Relaxed structures: Y4SnTe4

In Y4SnTe4, every Y atom was replaced by Sc, La, Lu or Bi. Each began in the structure of Y4SnTe4, and the atoms and the lattice relaxed within its symmetry.

Sc4SnTe4 (C2/m), relaxed in PBEsol (VASP):
{"group": "C2/m", "cell": {"a": 13.705, "b": 4.045, "c": 10.075, "beta": 120.3}, "sites": [["Sc", "4i", 0.0993, 0.5, 0.9016], ["Sc", "4i", 0.198, 0, 0.3036], ["Sn", "2a", 0, 0, 0], ["Te", "4i", 0.0984, 0.5, 0.4026], ["Te", "4i", 0.1959, 0, 0.7944]]}

La4SnTe4 (C2/m), relaxed in PBEsol (VASP):
{"group": "C2/m", "cell": {"a": 15.187, "b": 4.545, "c": 11.233, "beta": 120.25}, "sites": [["La", "4i", 0.0941, 0.5, 0.8952], ["La", "4i", 0.2025, 0, 0.3001], ["Sn", "2a", 0, 0, 0], ["Te", "4i", 0.1064, 0.5, 0.3976], ["Te", "4i", 0.1987, 0, 0.803]]}

Lu4SnTe4 (C2/m), relaxed in PBEsol (VASP):
{"group": "C2/m", "cell": {"a": 14.117, "b": 4.194, "c": 10.394, "beta": 120.1}, "sites": [["Lu", "4i", 0.0972, 0.5, 0.901], ["Lu", "4i", 0.1966, 0, 0.3021], ["Sn", "2a", 0, 0, 0], ["Te", "4i", 0.0994, 0.5, 0.4052], ["Te", "4i", 0.1958, 0, 0.7953]]}

Bi4SnTe4 (C2/m), unstable to distortion according to a learned potential, relaxed in PBEsol (VASP):
{"group": "C2/m", "cell": {"a": 14.685, "b": 4.418, "c": 10.811, "beta": 119.4}, "sites": [["Bi", "4i", 0.1039, 0.5, 0.9153], ["Bi", "4i", 0.1863, 0, 0.3033], ["Sn", "2a", 0, 0, 0], ["Te", "4i", 0.0931, 0.5, 0.4021], ["Te", "4i", 0.2018, 0, 0.794]]}

Bi4SnTe4 (C2/m), held on the lattice of Y4SnTe4, relaxed in r2SCAN (VASP):
{"group": "C2/m", "cell": {"a": 14.633, "b": 4.38, "c": 10.763, "beta": 120.06}, "sites": [["Bi", "4i", 0.1055, 0.5, 0.9185], ["Bi", "4i", 0.1854, 0, 0.3048], ["Sn", "2a", 0, 0, 0], ["Te", "4i", 0.0902, 0.5, 0.4024], ["Te", "4i", 0.1975, 0, 0.7867]]}

Bi4SnTe4 (C2/m), held on the lattice of Y4SnTe4, relaxed in PBEsol (VASP):
{"group": "C2/m", "cell": {"a": 14.377, "b": 4.275, "c": 10.589, "beta": 120.09}, "sites": [["Bi", "4i", 0.1076, 0.5, 0.9177], ["Bi", "4i", 0.1843, 0, 0.3079], ["Sn", "2a", 0, 0, 0], ["Te", "4i", 0.0845, 0.5, 0.4071], ["Te", "4i", 0.194, 0, 0.778]]}
